Relaxed crystal structures

CaNbO2N (Pmc21), relaxed in HSE06:
{"group": "Pmc2_1", "cell": {"a": 7.782, "b": 5.573, "c": 5.688}, "sites": [["Ca", "2a", 0, 0.7531, 0.035], ["Ca", "2b", 0.5, 0.7757, 0.9466], ["Nb", "4c", 0.7517, 0.2754, -0.0241], ["O", "2a", 0, 0.8407, 0.4716], ["O", "2b", 0.5, 0.6614, 0.5279], ["N", "4c", 0.7953, 0.4607, 0.29], ["O", "4c", 0.699, 0.0441, 0.7233]]}

SrLa2ON2 (Immm), relaxed in HSE06:
{"group": "Immm", "cell": {"a": 3.742, "b": 11.208, "c": 5.205}, "sites": [["Sr", "2a", 0, 0, 0], ["La", "4g", 0, 0.3296, 0], ["O", "2c", 0.5, 0.5, 0], ["N", "4h", 0, 0.3157, 0.5]]}

SrLa4ON4 (Immm), relaxed in HSE06:
{"group": "Immm", "cell": {"a": 3.75, "b": 18.74, "c": 5.223}, "sites": [["Sr", "2a", 0, 0, 0], ["La", "4g", 0, 0.3984, 0], ["La", "4g", 0, 0.1972, 0], ["O", "2c", 0.5, 0.5, 0], ["N", "4h", 0, 0.3903, 0.5], ["N", "4h", 0, 0.1892, 0.5]]}

BaLa4ON4 (Imm2), relaxed in r2SCAN:
{"group": "Imm2", "cell": {"a": 3.819, "b": 26.453, "c": 3.822}, "sites": [["Ba", "2a", 0, 0, 0], ["La", "4d", 0, 0.2006, -0.0038], ["La", "4d", 0, 0.3961, -0.0018], ["O", "2b", 0, 0.5, 0.0166], ["N", "4d", 0, 0.1073, 0.092], ["N", "4d", 0, 0.3014, 0.0676]]}

CaLa4ON4 (Imm2), relaxed in HSE06:
{"group": "Imm2", "cell": {"a": 3.731, "b": 25.64, "c": 3.73}, "sites": [["Ca", "2a", 0, 0, -0.02], ["La", "4d", 0, 0.1984, -0.0188], ["La", "4d", 0, 0.4035, -0.0154], ["O", "2b", 0, 0.5, 0.0554], ["N", "4d", 0, 0.0974, 0.0366], ["N", "4d", 0, 0.3022, 0.0374]]}

Ba3ZnON2 (P4/mmm), relaxed in HSE06:
{"group": "P4/mmm", "cell": {"a": 4.099, "c": 9.187}, "sites": [["Ba", "1a", 0, 0, 0], ["Ba", "2h", 0.5, 0.5, 0.2796], ["Zn", "1b", 0, 0, 0.5], ["O", "1c", 0.5, 0.5, 0], ["N", "2g", 0, 0, 0.3006]]}

SrUON2 (Pnma), relaxed in r2SCAN:
{"group": "Pnma", "cell": {"a": 6.018, "b": 8.662, "c": 5.894}, "sites": [["Sr", "4c", 0.0384, 0.25, 0.9933], ["U", "4b", 0, 0, 0.5], ["O", "4c", 0.4783, 0.25, 0.0887], ["N", "8d", 0.2976, 0.0407, 0.7454]]}

Th2SbON (Cmme), relaxed in HSE06:
{"group": "Cmme", "cell": {"a": 5.714, "b": 12.856, "c": 5.718}, "sites": [["Th", "8m", 0, 0.9054, 0.2398], ["Sb", "4g", 0, 0.25, 0.2489], ["N", "4a", 0.25, 0, 0], ["O", "4b", 0.25, 0, 0.5]]}

Th2AsON (Cmme), relaxed in HSE06:
{"group": "Cmme", "cell": {"a": 5.576, "b": 12.542, "c": 5.577}, "sites": [["Th", "8m", 0, 0.8997, 0.2395], ["As", "4g", 0, 0.25, 0.2465], ["N", "4a", 0.25, 0, 0], ["O", "4b", 0.25, 0, 0.5]]}

Th2AsON (Pmmn), relaxed in r2SCAN:
{"group": "Pmmn", "origin": 2, "cell": {"a": 3.953, "b": 12.589, "c": 7.906}, "sites": [["Th", "4e", 0.25, 0.9013, 0.8782], ["Th", "4e", 0.25, 0.8969, 0.37], ["As", "2a", 0.25, 0.25, 0.3803], ["As", "2a", 0.25, 0.25, 0.8702], ["N", "4e", 0.25, -0.0022, 0.1305], ["O", "4e", 0.25, 1.0021, 0.6185]]}

Th2AsON (Cmmm), relaxed in r2SCAN:
{"group": "Cmmm", "cell": {"a": 5.6, "b": 12.579, "c": 11.198}, "sites": [["Th", "4i", 0, 0.1518, 0], ["Th", "4j", 0, 0.1465, 0.5], ["Th", "8n", 0, 0.3508, 0.2418], ["As", "2b", 0.5, 0, 0], ["As", "2c", 0.5, 0, 0.5], ["As", "4k", 0, 0, 0.2607], ["N", "8m", 0.25, 0.25, 0.1281], ["O", "8m", 0.25, 0.25, 0.3792]]}

Th2AsON (Cmmm), relaxed in HSE06:
{"group": "Cmmm", "cell": {"a": 5.586, "b": 12.555, "c": 11.154}, "sites": [["Th", "4i", 0, 0.1524, 0], ["Th", "4j", 0, 0.1469, 0.5], ["Th", "8n", 0, 0.3502, 0.2418], ["As", "2b", 0.5, 0, 0], ["As", "2c", 0.5, 0, 0.5], ["As", "4k", 0, 0, 0.2615], ["N", "8m", 0.25, 0.25, 0.1281], ["O", "8m", 0.25, 0.25, 0.3792]]}

Th2AsON (I-4m2), relaxed in HSE06:
{"group": "I-4m2", "cell": {"a": 3.937, "c": 12.542}, "sites": [["As", "2a", 0, 0, 0], ["Th", "4e", 0, 0, 0.3504], ["N", "2c", 0, 0.5, 0.25], ["O", "2d", 0, 0.5, 0.75]]}

Th2AsON (P2/m), relaxed in HSE06:
{"group": "P2/m", "cell": {"a": 6.997, "b": 4.036, "c": 6.983, "beta": 89.95}, "sites": [["As", "1a", 0, 0, 0], ["As", "1e", 0.5, 0.5, 0], ["Th", "2m", 0.3388, 0, 0.2868], ["Th", "2n", 0.8281, 0.5, 0.2783], ["N", "2m", 0.3317, 0, 0.6227], ["O", "2n", 0.8353, 0.5, 0.6223]]}
